Relaxed point defects in InAlN2 (P3m1)

Each is one defect in a periodic cell, named by the atoms that it adds and removes. Nearby atoms may have rearranged, and its site needn't be the most stable one. Unless it was free, the lattice is the bulk crystal's, which may come from another functional.

One interstitial In atom (Al18In19N36, charge +3), loosely relaxed in r2SCAN+rVV10:
73
Lattice="9.901 0 0 4.9505 8.5745 0 0 0 10.8929" pbc="T T T"
N 5.043 2.906 2.08
N 8.121 2.916 2.075
N 6.584 5.568 2.074
N 11.521 2.836 2.166
N 3.293 5.699 2.171
N 9.875 5.7 2.169
N 4.956 8.555 2.161
N 8.22 8.562 2.163
N 11.537 8.571 2.17
Al 3.555 2.044 2.596
Al 9.629 2.088 2.592
Al 6.591 7.293 2.584
Al 6.589 1.897 2.685
Al 4.938 4.75 2.685
Al 8.231 4.754 2.683
Al 11.538 4.785 2.713
Al 9.911 7.599 2.712
Al 13.173 7.602 2.71
In 1.627 0.934 3.513
N 3.266 1.884 4.517
N 6.588 1.898 4.542
N 9.907 1.896 4.517
N 4.94 4.751 4.542
N 8.238 4.754 4.54
N 6.593 7.627 4.517
N 11.541 4.768 4.558
N 9.9 7.608 4.557
N 13.185 7.61 4.557
In 4.955 2.858 5.444
In 8.218 2.862 5.445
In 6.589 5.684 5.444
In 9.887 5.707 5.434
In 13.194 5.71 5.434
In 11.541 8.567 5.434
In 11.54 2.979 5.57
In 8.348 8.5 5.568
In 14.732 8.504 5.571
N 4.924 2.84 7.593
N 8.242 2.841 7.594
N 6.583 5.713 7.594
N 9.891 5.709 7.601
N 13.178 5.709 7.6
N 11.535 8.555 7.6
N 11.535 2.847 7.666
N 8.234 8.564 7.663
N 14.835 8.564 7.664
Al 6.585 1.876 8.13
Al 4.918 4.763 8.128
Al 8.252 4.764 8.129
Al 3.293 1.9 8.182
Al 9.879 1.9 8.179
Al 11.537 4.782 8.179
Al 6.587 7.604 8.177
Al 9.909 7.6 8.179
Al 13.164 7.599 8.18
N 3.29 1.898 10.032
N 6.588 1.869 9.973
N 9.888 1.898 10.029
N 4.914 4.766 9.972
N 8.261 4.767 9.972
N 11.539 4.765 10.027
N 6.59 7.611 10.026
N 9.898 7.608 10.027
N 13.187 7.61 10.028
In 4.968 2.865 10.783
In 8.21 2.864 10.778
In 11.54 2.857 10.847
In 6.587 5.676 10.777
In 8.245 8.562 10.847
In 9.888 5.707 10.88
In 13.19 5.709 10.881
In 11.543 8.565 10.881
In 14.838 8.564 10.85

One interstitial In atom (Al18In19N36, charge +1), loosely relaxed in r2SCAN+rVV10:
73
Lattice="9.901 0 0 4.9505 8.5745 0 0 0 10.8929" pbc="T T T"
In 4.92 2.839 0.024
In 9.894 5.715 0.025
In 1.971 1.135 1.23
N 6.622 0.01 2.148
N 3.323 5.724 2.149
N 0.047 0.023 2.201
N 5.007 2.888 2.207
N 8.275 2.883 2.158
N 6.637 5.721 2.158
N 9.934 5.733 2.18
N 3.332 0.065 2.498
N 1.725 2.848 2.501
Al 6.647 1.913 2.695
Al 4.983 4.797 2.695
Al 8.281 4.779 2.695
Al 11.596 4.779 2.738
Al 13.206 7.622 2.687
Al 9.938 7.651 2.736
Al 9.841 1.988 2.841
Al 6.643 7.525 2.841
Al 3.511 2.027 3.052
N 6.638 1.9 4.53
N 4.968 4.795 4.531
N 8.271 4.772 4.534
N 13.205 7.622 4.524
N 11.587 4.817 4.588
N 9.96 7.629 4.587
N 9.881 1.92 4.66
N 6.606 7.596 4.661
N 3.391 1.959 4.856
In 6.644 0.02 5.427
In 8.229 2.895 5.443
In 11.542 2.915 5.413
In 3.342 5.743 5.428
In 6.626 5.677 5.441
In 9.91 5.723 5.398
In 8.293 8.541 5.417
In 14.832 8.562 5.398
In 5.101 2.942 5.471
N 14.806 8.545 7.54
N 6.613 0.01 7.59
N 5.018 2.894 7.576
N 8.209 2.874 7.58
N 11.518 2.876 7.605
N 3.316 5.717 7.59
N 6.596 5.666 7.577
N 9.886 5.705 7.554
N 8.251 8.536 7.609
Al 3.372 1.951 7.926
Al 9.806 1.866 8.012
Al 6.519 7.553 8.011
Al 8.25 4.761 8.146
Al 11.545 4.842 8.062
Al 9.97 7.574 8.064
Al 13.186 7.612 8.137
Al 6.6 1.916 8.172
Al 4.962 4.753 8.171
N 3.431 1.99 9.749
N 9.74 1.851 9.841
N 6.473 7.508 9.838
N 11.531 4.876 9.921
N 9.984 7.551 9.922
N 6.58 1.914 10.033
N 4.951 4.739 10.032
N 8.266 4.77 10.008
N 13.144 7.586 9.992
In 11.5 2.872 10.183
In 8.234 8.531 10.168
In 14.791 8.538 10.759
In 6.579 0.007 10.875
In 8.245 2.861 10.871
In 3.299 5.691 10.876
In 6.603 5.709 10.871

One interstitial In atom (Al18In19N36, charge +2, atomic moments summing to 0.8 μB), loosely relaxed in r2SCAN+rVV10:
73
Lattice="9.901 0 0 4.9505 8.5745 0 0 0 10.8929" pbc="T T T"
In 4.939 2.85 0.034
In 9.896 5.714 0.034
In 1.931 1.109 1.183
N 0.069 0.036 2.174
N 6.627 0.014 2.153
N 5.008 2.889 2.206
N 8.266 2.884 2.161
N 3.328 5.728 2.152
N 6.633 5.712 2.162
N 9.932 5.732 2.18
N 3.324 0.053 2.383
N 1.711 2.848 2.379
Al 6.644 1.921 2.712
Al 4.987 4.791 2.711
Al 8.272 4.774 2.705
Al 11.594 4.786 2.717
Al 9.943 7.646 2.718
Al 13.21 7.625 2.686
Al 9.832 1.999 2.832
Al 6.648 7.512 2.834
Al 3.509 2.025 3.004
N 6.63 1.916 4.549
N 4.976 4.78 4.549
N 8.266 4.77 4.543
N 13.222 7.632 4.519
N 9.898 1.931 4.648
N 11.589 4.788 4.565
N 9.94 7.643 4.566
N 6.622 7.604 4.651
N 3.369 1.946 4.799
In 6.643 0.02 5.405
In 11.552 2.908 5.45
In 3.341 5.741 5.405
In 9.915 5.725 5.368
In 14.848 8.572 5.403
In 5.063 2.921 5.491
In 8.237 2.893 5.451
In 6.626 5.684 5.45
In 8.293 8.552 5.451
N 9.888 5.707 7.53
N 6.615 0.01 7.568
N 4.982 2.874 7.616
N 8.214 2.868 7.596
N 11.529 2.874 7.644
N 3.317 5.72 7.568
N 6.593 5.675 7.595
N 8.254 8.546 7.645
N 14.814 8.552 7.557
Al 3.351 1.937 8.015
Al 9.812 1.866 8.039
Al 11.55 4.865 8.045
Al 6.521 7.561 8.036
Al 9.99 7.568 8.045
Al 8.253 4.764 8.144
Al 13.181 7.609 8.11
Al 6.597 1.907 8.167
Al 4.952 4.757 8.167
N 3.365 1.946 9.89
N 9.771 1.86 9.892
N 11.541 4.928 9.904
N 6.494 7.527 9.888
N 10.036 7.531 9.904
N 6.577 1.908 10.028
N 4.943 4.739 10.028
N 8.272 4.774 10.009
N 13.133 7.582 9.964
In 11.475 2.955 10.197
In 8.292 8.462 10.183
In 14.755 8.518 10.741
In 6.592 0.01 10.885
In 8.229 2.867 10.879
In 3.307 5.704 10.885
In 6.6 5.692 10.879

N in place of one Al atom (Al17In18N37, charge +2), loosely relaxed in r2SCAN+rVV10:
72
Lattice="9.901 0 0 4.9505 8.5745 0 0 0 10.8929" pbc="T T T"
N 1.926 3 2.073
N 7.955 3.022 2.066
N 9.903 5.724 2.141
N 3.319 0.005 2.157
N 6.582 0.011 2.155
N 4.94 2.875 2.152
N 6.583 5.777 2.162
N 13.214 5.781 2.158
N 9.887 0.16 2.32
Al 3.338 1.925 2.678
Al 6.554 1.931 2.677
Al 4.949 4.784 2.693
Al 8.255 4.782 2.668
Al 11.562 4.776 2.657
Al 9.905 7.621 2.689
Al 6.775 7.571 2.761
Al 13.037 7.575 2.751
N 9.894 1.318 2.942
N 9.893 1.579 4.149
N 3.283 1.872 4.549
N 6.619 1.879 4.549
N 8.296 4.738 4.534
N 11.518 4.728 4.527
N 9.908 7.619 4.548
N 4.954 4.761 4.554
N 6.632 7.603 4.586
N 13.175 7.596 4.581
In 1.668 2.848 5.376
In 4.949 2.849 5.416
In 8.232 2.858 5.378
In 3.286 5.657 5.436
In 6.624 5.661 5.436
In 9.909 5.729 5.433
In 4.953 8.386 5.514
In 8.282 8.563 5.469
In 11.531 8.571 5.466
N 8.269 2.84 7.539
N 11.523 2.838 7.538
N 4.946 2.853 7.582
N 6.601 5.714 7.6
N 9.9 5.718 7.591
N 13.195 5.714 7.599
N 8.248 8.562 7.621
N 11.548 8.562 7.618
N 14.848 8.571 7.628
Al 3.309 1.896 8.137
Al 6.591 1.897 8.136
Al 9.899 1.922 8.134
Al 8.262 4.777 8.135
Al 11.541 4.775 8.138
Al 4.95 4.759 8.151
Al 6.624 7.609 8.174
Al 9.902 7.617 8.163
Al 13.179 7.61 8.172
N 3.297 1.914 9.979
N 6.606 1.917 9.977
N 9.9 1.961 9.993
N 4.955 4.773 10.004
N 8.252 4.773 9.975
N 11.558 4.766 9.979
N 6.598 7.633 10.038
N 9.906 7.621 10.012
N 13.21 7.632 10.036
In 9.904 0.061 10.795
In 3.316 0.022 10.863
In 6.592 0.025 10.861
In 1.661 2.872 10.891
In 4.951 2.861 10.862
In 8.241 2.879 10.884
In 3.298 5.706 10.869
In 6.61 5.707 10.869
In 9.906 5.707 10.853

N in place of one Al atom (Al17In18N37, charge -2), loosely relaxed in r2SCAN+rVV10:
72
Lattice="9.901 0 0 4.9505 8.5745 0 0 0 10.8929" pbc="T T T"
In 3.274 0.018 0.005
In 11.512 2.847 0.028
In 6.605 5.687 0.028
In 9.89 5.711 0.001
In 13.159 5.675 0.031
In 4.918 2.843 0.053
In 8.252 2.845 0.052
N 2.116 3.205 1.986
N 7.933 3.065 2.091
N 4.93 8.293 2.08
N 3.267 0.025 2.196
N 6.587 0.022 2.187
N 4.969 2.852 2.229
N 6.591 5.751 2.202
N 9.897 5.762 2.18
N 13.237 5.811 2.197
N 10.115 1.175 2.357
Al 3.298 2.009 2.713
Al 6.604 1.982 2.726
Al 4.95 4.771 2.721
Al 8.226 4.759 2.716
Al 11.607 4.824 2.688
Al 13.14 7.611 2.74
Al 9.883 7.657 2.712
Al 6.635 7.562 2.771
N 10.443 1.418 3.505
N 6.66 1.945 4.612
N 3.219 1.957 4.606
N 8.268 4.713 4.591
N 4.943 4.765 4.581
N 11.539 4.79 4.567
N 6.591 7.573 4.631
N 9.887 7.667 4.574
N 13.206 7.662 4.598
In 11.33 2.833 5.318
In 3.269 0.031 5.442
In 9.907 0.147 5.373
In 8.462 2.754 5.385
In 4.939 2.859 5.441
In 9.883 5.749 5.426
In 13.203 5.723 5.443
In 6.591 0.031 5.457
In 6.614 5.66 5.473
N 4.929 2.858 7.62
N 8.216 2.863 7.63
N 11.534 2.861 7.6
N 6.577 5.695 7.641
N 9.877 5.721 7.606
N 13.186 5.707 7.616
N 8.23 8.569 7.618
N 11.527 8.572 7.626
N 14.835 8.551 7.621
Al 9.88 1.917 8.143
Al 11.531 4.747 8.148
Al 3.267 1.919 8.155
Al 6.594 1.926 8.173
Al 8.235 4.739 8.169
Al 4.931 4.753 8.188
Al 6.583 7.609 8.154
Al 9.88 7.622 8.172
Al 13.183 7.611 8.153
N 3.285 1.908 10
N 6.575 1.917 10.021
N 9.879 1.893 10.008
N 4.933 4.754 10.048
N 8.248 4.756 10.015
N 11.523 4.763 9.987
N 6.609 7.587 10.009
N 9.879 7.629 10.028
N 13.151 7.58 10.005
In 14.826 8.541 10.797
In 6.585 0.015 10.892

N in place of one Al atom (Al17In18N37, charge +1, atomic moments summing to 0.7 μB), loosely relaxed in r2SCAN+rVV10:
72
Lattice="9.901 0 0 4.9505 8.5745 0 0 0 10.8929" pbc="T T T"
In 9.9 0.048 0.027
In 1.664 2.876 0.023
N 7.859 3.108 2.028
N 1.974 3.064 2.06
N 9.909 5.749 2.142
N 3.308 0.023 2.161
N 6.602 0.019 2.164
N 4.988 2.88 2.156
N 6.587 5.792 2.162
N 13.241 5.808 2.159
N 9.905 0.043 2.347
Al 6.536 1.908 2.706
Al 3.324 1.971 2.655
Al 4.953 4.793 2.693
Al 11.594 4.779 2.65
Al 8.249 4.868 2.681
Al 9.905 7.644 2.689
Al 6.7 7.615 2.77
Al 13.11 7.598 2.763
N 9.729 1.343 2.878
N 9.843 1.512 4.13
N 3.279 1.878 4.537
N 8.305 4.73 4.534
N 11.52 4.736 4.528
N 9.923 7.635 4.547
N 6.628 1.882 4.569
N 4.959 4.755 4.554
N 6.677 7.555 4.608
N 13.177 7.578 4.606
In 8.3 2.828 5.34
In 11.528 2.831 5.323
In 4.946 2.845 5.413
In 3.284 5.648 5.441
In 6.635 5.637 5.45
In 9.915 5.74 5.422
In 4.988 8.38 5.484
In 8.289 8.568 5.461
In 11.552 8.562 5.475
N 8.273 2.831 7.532
N 11.518 2.829 7.515
N 4.947 2.847 7.582
N 3.299 5.705 7.607
N 6.6 5.704 7.613
N 9.896 5.719 7.585
N 4.949 8.559 7.615
N 8.249 8.556 7.619
N 11.55 8.559 7.63
Al 3.301 1.891 8.127
Al 6.593 1.893 8.135
Al 9.906 1.899 8.14
Al 8.262 4.771 8.129
Al 11.541 4.765 8.123
Al 4.95 4.752 8.161
Al 6.611 7.613 8.179
Al 9.901 7.617 8.169
Al 13.196 7.609 8.181
N 3.288 1.914 9.965
N 6.598 1.915 9.981
N 9.912 1.923 10.007
N 4.953 4.765 10.014
N 8.253 4.779 9.973
N 11.553 4.762 9.962
N 6.578 7.643 10.042
N 9.901 7.627 10.018
N 13.227 7.631 10.043
In 8.254 2.871 10.84
In 3.302 0.025 10.869
In 6.603 0.014 10.865
In 4.932 2.854 10.868
In 6.605 5.717 10.868
In 9.915 5.709 10.854
In 13.189 5.7 10.876

N in place of one Al atom (Al17In18N37, charge -1, atomic moments summing to 0.7 μB), loosely relaxed in r2SCAN+rVV10:
72
Lattice="9.901 0 0 4.9505 8.5745 0 0 0 10.8929" pbc="T T T"
In 3.291 0.014 0.011
In 6.591 0.017 0.005
In 4.953 2.848 0.044
In 11.535 2.857 0.01
In 6.619 5.691 0.045
In 9.89 5.71 0.007
In 13.177 5.693 0.031
In 8.259 2.845 0.083
N 2.01 3.128 2.052
N 7.877 3.092 2.105
N 4.917 8.226 2.05
N 3.279 0.013 2.196
N 6.579 0.012 2.19
N 9.917 1.134 2.186
N 4.919 2.852 2.223
N 9.884 5.744 2.191
N 6.575 5.773 2.225
N 13.194 5.755 2.209
Al 3.294 1.953 2.743
Al 6.573 1.976 2.727
Al 4.944 4.767 2.734
Al 8.197 4.777 2.727
Al 11.559 4.817 2.725
Al 9.88 7.64 2.714
Al 13.119 7.583 2.732
Al 6.627 7.596 2.778
N 10.682 1.529 3.031
N 3.246 1.947 4.625
N 6.643 1.935 4.611
N 8.256 4.729 4.605
N 11.526 4.743 4.601
N 4.939 4.772 4.592
N 6.553 7.642 4.639
N 9.887 7.644 4.577
N 13.235 7.687 4.595
In 9.9 0.189 5.43
In 8.42 2.771 5.371
In 11.38 2.793 5.391
In 13.197 5.73 5.444
In 3.286 0.021 5.457
In 6.585 0.02 5.453
In 4.949 2.872 5.462
In 6.595 5.7 5.47
In 9.882 5.739 5.454
N 3.291 0.001 7.627
N 6.583 -0.001 7.621
N 4.942 2.864 7.634
N 8.243 2.859 7.609
N 11.54 2.861 7.62
N 6.588 5.704 7.64
N 9.888 5.721 7.624
N 13.191 5.711 7.618
N 14.84 8.567 7.642
Al 3.288 1.92 8.17
Al 6.608 1.924 8.171
Al 9.889 1.925 8.174
Al 8.244 4.744 8.175
Al 4.944 4.762 8.194
Al 11.541 4.757 8.16
Al 6.603 7.609 8.16
Al 9.89 7.625 8.18
Al 13.18 7.613 8.15
N 3.302 1.912 10.019
N 6.602 1.914 10.019
N 9.888 1.907 10.032
N 8.252 4.748 10.022
N 11.537 4.768 10.007
N 6.631 7.584 10.013
N 9.891 7.625 10.035
N 13.145 7.582 9.999
N 4.947 4.765 10.056
In 4.931 8.527 10.746

N in place of one In atom (Al18In17N37, charge +2), loosely relaxed in r2SCAN+rVV10:
72
Lattice="9.901 0 0 4.9505 8.5745 0 0 0 10.8929" pbc="T T T"
In 3.234 0.025 0
In 1.643 2.787 0.002
In 4.956 2.858 0.015
In 9.914 5.722 0.035
In 3.366 5.763 -0.001
N 8.263 2.849 2.146
N 11.54 2.848 2.147
N 6.603 5.723 2.145
N 13.201 5.725 2.145
N 8.241 8.562 2.146
N 11.565 8.563 2.145
N 4.951 2.853 2.177
N 9.904 5.712 2.185
N 4.952 8.57 2.242
Al 3.297 1.9 2.71
Al 6.611 1.9 2.707
Al 9.904 1.852 2.69
Al 4.955 4.768 2.708
Al 8.26 4.764 2.707
Al 11.55 4.763 2.708
Al 6.561 7.643 2.692
Al 9.906 7.615 2.706
Al 13.248 7.644 2.691
N 3.296 1.9 4.572
N 6.615 1.9 4.57
N 9.906 1.955 4.56
N 4.956 4.769 4.57
N 8.251 4.759 4.569
N 11.565 4.759 4.573
N 6.648 7.596 4.563
N 9.908 7.633 4.569
N 13.166 7.598 4.562
In 0.007 0.002 5.248
In 6.604 -0.001 5.437
In 1.654 2.861 5.436
In 4.957 2.855 5.41
In 8.255 2.862 5.434
In 3.305 5.715 5.435
In 6.608 5.712 5.433
In 9.906 5.718 5.418
In 8.259 8.572 5.436
N 4.952 8.571 7.451
N 4.951 2.853 7.609
N 9.905 5.714 7.624
N 8.273 2.846 7.656
N 11.531 2.843 7.657
N 6.604 5.735 7.656
N 13.204 5.736 7.659
N 8.232 8.558 7.658
N 11.575 8.559 7.659
Al 9.905 1.842 8.011
Al 6.551 7.651 8.009
Al 13.259 7.65 8.012
Al 3.309 1.906 8.16
Al 6.599 1.909 8.159
Al 4.956 4.753 8.16
Al 8.268 4.771 8.169
Al 11.545 4.77 8.172
Al 9.906 7.608 8.174
N 9.91 1.367 10.009
N 3.302 1.905 10.015
N 6.609 1.91 10.014
N 4.962 4.765 10.014
N 8.249 4.761 10.043
N 11.577 4.755 10.047
N 9.908 7.645 10.049
N 6.141 7.898 10
N 13.673 7.893 10.009
N 0.004 0 10.187
In 6.679 0.03 10.891
In 8.27 2.793 10.89
In 6.555 5.764 10.89

N in place of one In atom (Al18In17N37, charge -2), loosely relaxed in r2SCAN+rVV10:
72
Lattice="9.901 0 0 4.9505 8.5745 0 0 0 10.8929" pbc="T T T"
In 4.961 2.863 0.002
N 3.304 0.006 2.166
N 6.608 0.007 2.165
N 1.66 2.847 2.163
N 8.253 2.844 2.161
N 4.958 2.856 2.177
N 3.313 5.709 2.161
N 6.598 5.713 2.162
N 9.904 5.711 2.177
N 4.956 8.569 2.371
Al 3.306 1.901 2.7
Al 6.611 1.899 2.701
Al 9.908 1.862 2.697
Al 4.956 4.767 2.699
Al 8.249 4.755 2.69
Al 11.565 4.758 2.691
Al 6.574 7.64 2.699
Al 9.909 7.629 2.69
Al 13.24 7.639 2.696
N 3.31 1.915 4.568
N 6.603 1.912 4.569
N 9.907 1.977 4.568
N 4.952 4.764 4.567
N 8.25 4.762 4.556
N 11.559 4.765 4.557
N 6.67 7.589 4.572
N 9.908 7.628 4.555
N 13.146 7.591 4.569
In 0.006 0.002 5.212
In 3.322 0.009 5.439
In 6.595 0.007 5.443
In 1.664 2.87 5.438
In 8.25 2.867 5.441
In 3.302 5.71 5.441
In 6.607 5.706 5.441
In 9.905 5.72 5.414
In 4.958 2.863 5.45
N 4.953 8.572 7.392
N 1.646 2.848 7.635
N 8.264 2.847 7.64
N 6.603 5.725 7.644
N 9.901 5.71 7.622
N 13.202 5.722 7.642
N 8.245 8.564 7.641
N 11.562 8.561 7.646
N 4.954 2.857 7.653
Al 9.909 1.823 8.043
Al 6.537 7.662 8.038
Al 13.273 7.658 8.045
Al 3.301 1.898 8.198
Al 6.61 1.896 8.199
Al 4.953 4.768 8.202
Al 8.258 4.762 8.186
Al 11.549 4.76 8.184
Al 9.902 7.611 8.187
N 9.915 1.406 9.91
N 6.159 7.894 9.894
N 13.658 7.888 9.9
N 3.293 1.893 10.049
N 6.624 1.885 10.05
N 8.226 4.739 10.046
N 11.57 4.734 10.045
N 9.893 7.647 10.049
N 4.95 4.796 10.054
N 0.016 0.005 10.3
In 8.365 2.749 10.862
In 11.453 2.753 10.867
In 9.904 5.714 10.89
In 6.576 5.872 10.86
In 13.219 5.878 10.858
In 8.111 8.524 10.865
In 11.703 8.507 10.859

N in place of one In atom (Al18In17N37, charge +1, atomic moments summing to 0.7 μB), loosely relaxed in r2SCAN+rVV10:
72
Lattice="9.901 0 0 4.9505 8.5745 0 0 0 10.8929" pbc="T T T"
In 4.957 2.86 0.015
In 9.911 5.72 0.029
N 8.261 2.85 2.148
N 11.544 2.85 2.149
N 6.603 5.722 2.146
N 13.203 5.722 2.147
N 8.245 8.566 2.146
N 11.562 8.566 2.147
N 4.952 2.854 2.181
N 9.903 5.713 2.184
N 4.952 8.571 2.262
Al 3.297 1.899 2.706
Al 6.613 1.9 2.707
Al 9.905 1.85 2.693
Al 4.955 4.771 2.705
Al 8.254 4.761 2.704
Al 11.556 4.762 2.706
Al 6.56 7.646 2.691
Al 9.905 7.622 2.704
Al 13.251 7.646 2.692
N 3.3 1.9 4.571
N 6.614 1.899 4.572
N 9.908 1.958 4.563
N 4.957 4.77 4.57
N 8.251 4.759 4.569
N 11.565 4.759 4.572
N 6.653 7.594 4.562
N 9.908 7.63 4.57
N 13.163 7.594 4.563
In 0.008 0 5.247
In 1.657 2.861 5.44
In 4.956 2.857 5.415
In 8.258 2.861 5.438
In 3.305 5.714 5.441
In 6.61 5.714 5.438
In 9.907 5.717 5.419
In 8.26 8.572 5.44
In 11.555 8.571 5.441
N 4.951 8.571 7.432
N 4.952 2.854 7.613
N 9.903 5.714 7.627
N 8.269 2.847 7.652
N 11.534 2.846 7.654
N 6.604 5.732 7.651
N 13.201 5.733 7.655
N 8.235 8.559 7.654
N 11.57 8.56 7.656
Al 9.904 1.829 8.036
Al 6.538 7.658 8.036
Al 13.27 7.658 8.038
Al 3.306 1.906 8.165
Al 6.601 1.907 8.166
Al 4.955 4.758 8.165
Al 8.262 4.768 8.172
Al 11.547 4.767 8.176
Al 9.904 7.613 8.177
N 9.912 1.394 9.962
N 3.304 1.906 10.019
N 6.61 1.908 10.02
N 4.959 4.766 10.018
N 8.241 4.755 10.048
N 6.168 7.883 9.963
N 13.647 7.878 9.965
N 11.579 4.752 10.052
N 9.907 7.648 10.052
N 0.004 0 10.22
In 3.207 0.015 10.884
In 6.705 0.015 10.884
In 1.62 2.768 10.886
In 8.295 2.771 10.882
In 3.368 5.794 10.884
In 6.55 5.795 10.88

N in place of one In atom (Al18In17N37, charge -1, atomic moments summing to 0.6 μB), loosely relaxed in r2SCAN+rVV10:
72
Lattice="9.901 0 0 4.9505 8.5745 0 0 0 10.8929" pbc="T T T"
In 4.96 2.86 0.01
In 9.906 5.715 0.008
N 3.301 0.004 2.162
N 6.607 0.004 2.161
N 1.656 2.849 2.161
N 8.253 2.849 2.159
N 4.956 2.856 2.182
N 3.31 5.713 2.159
N 6.599 5.715 2.159
N 9.904 5.713 2.18
N 4.954 8.572 2.361
Al 3.303 1.902 2.703
Al 6.612 1.9 2.704
Al 9.907 1.862 2.698
Al 4.955 4.769 2.702
Al 8.25 4.758 2.694
Al 11.564 4.759 2.695
Al 6.571 7.642 2.699
Al 9.907 7.63 2.694
Al 13.241 7.642 2.697
N 3.308 1.909 4.572
N 6.606 1.907 4.573
N 9.908 1.976 4.57
N 4.955 4.766 4.571
N 8.251 4.762 4.562
N 11.562 4.763 4.563
N 6.669 7.589 4.572
N 9.908 7.629 4.562
N 13.149 7.59 4.57
In 0.007 0.002 5.21
In 3.319 0.006 5.441
In 6.598 0.004 5.443
In 1.664 2.867 5.439
In 4.957 2.861 5.439
In 8.251 2.866 5.44
In 3.303 5.711 5.442
In 6.609 5.709 5.441
In 9.906 5.719 5.416
N 4.952 8.571 7.393
N 8.264 2.848 7.64
N 11.543 2.848 7.638
N 4.953 2.856 7.64
N 6.602 5.726 7.643
N 9.901 5.711 7.624
N 13.201 5.725 7.643
N 8.242 8.563 7.642
N 11.563 8.561 7.644
Al 9.906 1.821 8.037
Al 6.534 7.662 8.037
Al 13.275 7.66 8.039
Al 3.302 1.901 8.189
Al 6.607 1.899 8.19
Al 4.953 4.765 8.192
Al 8.257 4.763 8.182
Al 11.549 4.761 8.183
Al 9.902 7.613 8.186
N 9.915 1.398 9.905
N 6.165 7.888 9.903
N 13.654 7.881 9.902
N 3.296 1.898 10.041
N 6.621 1.891 10.041
N 8.229 4.743 10.047
N 11.575 4.739 10.049
N 4.953 4.784 10.044
N 9.897 7.648 10.052
N 0.012 0 10.283
In 8.352 2.749 10.867
In 11.465 2.75 10.872
In 6.565 5.855 10.866
In 13.238 5.859 10.866
In 8.118 8.544 10.871
In 11.696 8.529 10.867

N in place of one In atom (Al18In17N37, charge +3, atomic moments summing to 0.7 μB), loosely relaxed in r2SCAN+rVV10:
72
Lattice="9.901 0 0 4.9505 8.5745 0 0 0 10.8929" pbc="T T T"
In 4.954 2.857 0.009
In 9.915 5.722 0.03
N 8.263 2.852 2.136
N 11.543 2.851 2.136
N 3.303 5.722 2.135
N 6.607 5.721 2.134
N 8.245 8.562 2.135
N 11.564 8.566 2.135
N 4.951 2.853 2.171
N 9.905 5.713 2.18
N 4.958 8.573 2.372
Al 3.303 1.902 2.711
Al 6.607 1.905 2.71
Al 9.905 1.953 2.716
Al 4.957 4.762 2.709
Al 8.264 4.766 2.704
Al 11.549 4.765 2.704
Al 6.648 7.593 2.717
Al 9.907 7.613 2.701
Al 13.165 7.595 2.716
N 3.291 1.899 4.569
N 6.617 1.9 4.57
N 9.903 1.943 4.568
N 4.956 4.773 4.567
N 8.251 4.76 4.566
N 11.565 4.759 4.566
N 6.633 7.6 4.567
N 9.905 7.634 4.563
N 13.174 7.602 4.569
In 0.004 0 5.299
In 3.311 0.001 5.439
In 6.596 0.003 5.441
In 1.66 2.865 5.44
In 4.953 2.856 5.407
In 8.248 2.867 5.44
In 3.305 5.705 5.439
In 6.607 5.704 5.438
In 9.907 5.72 5.415
N 4.952 8.572 7.473
N 4.951 2.852 7.604
N 9.905 5.714 7.615
N 8.274 2.845 7.656
N 11.529 2.843 7.654
N 6.604 5.736 7.654
N 13.203 5.737 7.655
N 8.23 8.557 7.653
N 11.576 8.558 7.657
Al 9.905 1.851 8.012
Al 6.559 7.646 8.009
Al 13.25 7.644 8.011
Al 3.31 1.907 8.152
Al 6.596 1.909 8.154
Al 4.954 4.751 8.153
Al 8.272 4.773 8.16
Al 11.542 4.772 8.162
Al 9.906 7.604 8.163
N 9.909 1.362 10.032
N 3.304 1.905 10.008
N 6.607 1.911 10.009
N 4.961 4.762 10.008
N 8.256 4.763 10.033
N 11.573 4.758 10.037
N 9.908 7.638 10.038
N 6.135 7.899 10.018
N 13.677 7.895 10.028
N 0.004 0 10.144
In 3.253 0.029 10.876
In 6.661 0.032 10.877
In 1.656 2.801 10.879
In 8.258 2.806 10.876
In 3.36 5.747 10.878
In 6.562 5.745 10.874

Al in place of one N atom (Al19In18N35, charge +2), loosely relaxed in r2SCAN+rVV10:
72
Lattice="9.901 0 0 4.9505 8.5745 0 0 0 10.8929" pbc="T T T"
In 8.261 8.56 0.01
In 11.547 8.564 0.007
N 8.15 2.916 2.049
N 1.702 2.914 2.081
N 3.386 5.801 2.13
N 6.503 5.8 2.121
N 9.893 0.093 2.179
N 4.936 2.871 2.173
N 9.902 5.57 2.241
N 8.254 8.561 2.191
N 11.537 8.562 2.188
Al 9.868 1.974 2.432
Al 7.998 4.823 2.554
Al 11.796 4.821 2.557
Al 3.309 1.903 2.7
Al 6.574 1.905 2.69
Al 4.947 4.779 2.7
Al 9.899 7.616 2.736
Al 6.577 7.684 2.727
Al 13.22 7.689 2.729
Al 9.901 4.031 3.738
N 8.342 4.722 4.486
N 11.464 4.689 4.508
N 3.253 1.922 4.563
N 6.665 1.924 4.556
N 4.949 4.756 4.553
N 6.577 7.616 4.581
N 9.913 7.65 4.58
N 13.253 7.635 4.589
In 3.285 0.003 5.445
In 6.632 0.011 5.447
In 4.957 2.845 5.415
In 3.29 5.699 5.422
In 6.614 5.694 5.423
In 9.929 0.103 5.507
In 1.528 2.626 5.518
In 8.395 2.655 5.471
In 9.9 5.87 5.609
N 4.949 2.828 7.576
N 8.246 2.835 7.633
N 3.284 5.683 7.587
N 6.609 5.683 7.589
N 8.255 8.543 7.617
N 11.542 8.542 7.612
N 1.66 2.84 7.668
N 9.9 5.696 7.681
N 4.946 8.499 7.702
Al 6.579 1.873 8.138
Al 4.95 4.726 8.115
Al 3.325 1.874 8.154
Al 9.904 1.852 8.171
Al 8.236 4.736 8.157
Al 11.568 4.737 8.167
Al 6.602 7.596 8.166
Al 9.9 7.625 8.211
Al 13.199 7.596 8.163
N 3.34 1.864 10.002
N 6.558 1.863 9.983
N 9.899 1.906 10.032
N 4.951 4.73 9.971
N 8.244 4.779 10.006
N 11.565 4.777 10.02
N 6.62 7.625 10.023
N 13.185 7.624 10.021
N 9.905 7.587 10.065
In 1.694 2.847 10.779
In 8.2 2.85 10.765
In 3.334 5.721 10.821
In 6.573 5.717 10.815
In 4.951 8.561 10.833
In 4.954 2.846 10.882
In 9.903 5.674 10.885
